Relaxed point defects in TeO2 (P41212)

Each is one defect in a periodic cell, named by the atoms that it adds and removes. Nearby atoms may have rearranged, and its site needn't be the most stable one. Unless it was free, the lattice is the bulk crystal's, which may come from another functional.

Zn in place of one Te atom (O32Te15Zn, charge -2), loosely relaxed in r2SCAN:
48
Lattice="-9.6892 0 0 0 -9.6892 0 -4.8446 -4.8446 7.7042" pbc="T T T"
Zn -9.213 -9.213 0.002
Te -9.556 -4.743 0.003
Te -4.69 -4.69 0.002
O -3.08 -6.019 0.511
O -8.124 -1.182 0.47
O -3.096 -1.13 0.503
O -8.054 -6.065 0.555
O -4.176 -8.412 1.384
O -9.026 -3.636 1.434
O -4.113 -3.564 1.385
O -8.995 -8.389 1.706
Te -2.539 -7.167 1.911
Te -7.497 -2.243 1.851
Te -2.519 -2.227 1.919
Te -7.516 -7.222 1.984
O -6.155 -10.321 2.444
O -10.859 -5.584 2.419
O -6.062 -5.466 2.407
O -11.029 -10.318 2.5
O -8.599 -11.451 3.307
O -3.734 -11.454 3.293
O -3.635 -6.594 3.318
O -8.418 -6.516 3.504
Te -4.981 -4.961 3.84
Te -9.808 -9.827 3.866
Te -5.005 -9.849 3.852
Te -9.804 -4.958 3.851
O -11.362 -3.574 4.201
O -6.61 -8.578 4.411
O -11.439 -8.478 4.387
O -6.606 -3.755 4.398
O -5.475 -6.184 5.205
O -5.477 -10.999 5.261
O -10.311 -10.907 5.299
O -10.428 -6.014 5.285
Te -12.069 -12.36 5.721
Te -12.011 -7.382 5.795
Te -7.072 -7.364 5.785
Te -7.087 -12.343 5.854
O -13.237 -4.149 6
O -13.256 -9.02 6.319
O -8.41 -8.96 6.32
O -8.482 -4.181 6.27
O -10.912 -12.899 7.149
O -6.028 -12.971 7.236
O -10.863 -7.924 7.195
O -5.976 -7.941 7.202
Te -9.589 -14.402 7.7

Zn in place of one Te atom (O32Te15Zn), loosely relaxed in r2SCAN:
48
Lattice="-9.6892 0 0 0 -9.6892 0 -4.8446 -4.8446 7.7042" pbc="T T T"
Zn -9.314 -9.254 0.106
O -8.083 -1.092 0.405
O -3.102 -6.016 0.456
O -3.304 -1.317 0.461
O -8.202 -6.316 0.709
O -4.168 -8.432 1.369
O -4.27 -3.705 1.398
O -8.915 -3.633 1.39
Te -7.487 -2.153 1.801
Te -2.572 -7.16 1.871
Te -2.735 -2.408 1.88
O -9.169 -8.788 2.232
Te -7.372 -7.127 2.197
O -1.597 -10.368 2.336
O -10.892 -5.544 2.416
O -6.203 -10.284 2.451
O -6.113 -5.61 2.485
O -8.673 -11.301 3.215
O -3.881 -11.587 3.297
O -3.658 -6.631 3.313
Te -9.992 -9.861 3.527
O -8.444 -6.516 3.614
Te -9.851 -4.906 3.842
Te -5.008 -9.896 3.858
Te -4.955 -4.998 3.915
O -11.12 -8.34 4.188
O -11.385 -3.516 4.209
O -6.549 -8.483 4.383
O -6.56 -3.781 4.414
O -10.259 -10.663 5.155
O -5.526 -10.969 5.307
O -5.4 -6.154 5.314
O -10.494 -5.921 5.312
Te -12.099 -12.345 5.75
Te -11.902 -7.413 5.711
Te -7.05 -7.36 5.83
Te -7.068 -12.414 5.9
O -13.281 -4.073 6.079
O -13.114 -9.107 6.315
O -8.349 -8.956 6.28
O -8.43 -4.253 6.286
O -10.815 -12.793 7.077
O -10.78 -7.902 7.121
O -5.916 -7.986 7.206
O -6.029 -12.993 7.334
Te -9.53 -9.594 7.581
Te -9.622 -14.4 7.677
Te -14.356 -9.568 7.673

Zn in place of one Te atom (O32Te15Zn, charge -1, atomic moments summing to 0.9 μB), loosely relaxed in r2SCAN:
48
Lattice="-9.6892 0 0 0 -9.6892 0 -4.8446 -4.8446 7.7042" pbc="T T T"
Te -4.686 -4.708 -0.001
Zn -9.239 -9.194 0.056
O -8.105 -1.163 0.421
O -3.105 -6.025 0.51
O -3.17 -1.207 0.504
O -8.151 -6.218 0.6
O -4.174 -8.445 1.386
O -8.995 -3.664 1.405
O -4.15 -3.61 1.429
Te -7.514 -2.23 1.821
O -8.987 -8.557 1.87
Te -2.569 -7.174 1.916
Te -2.556 -2.269 1.929
Te -7.496 -7.246 2.058
O -11.08 -10.28 2.393
O -6.148 -10.349 2.449
O -10.883 -5.592 2.429
O -6.146 -5.537 2.452
O -8.665 -11.409 3.24
O -3.693 -6.614 3.308
O -3.707 -11.475 3.354
O -8.459 -6.577 3.549
Te -9.855 -9.79 3.73
Te -9.808 -4.986 3.847
Te -5.013 -4.993 3.847
Te -5.015 -9.858 3.862
O -11.378 -3.599 4.189
O -11.413 -8.418 4.313
O -6.617 -8.546 4.379
O -6.599 -3.743 4.401
O -10.496 -10.864 5.189
O -5.508 -10.978 5.287
O -5.479 -6.166 5.255
O -10.459 -5.994 5.306
Te -11.984 -12.337 5.699
Te -11.995 -7.395 5.786
Te -7.08 -7.376 5.797
Te -7.091 -12.359 5.877
O -13.275 -4.013 6.048
O -13.197 -9.091 6.326
O -8.397 -8.991 6.323
O -8.446 -4.234 6.281
O -10.844 -12.86 7.109
O -5.955 -7.981 7.182
O -10.835 -7.924 7.174
O -6.032 -12.969 7.276
Te -9.58 -14.429 7.698
Te -14.405 -9.606 7.686
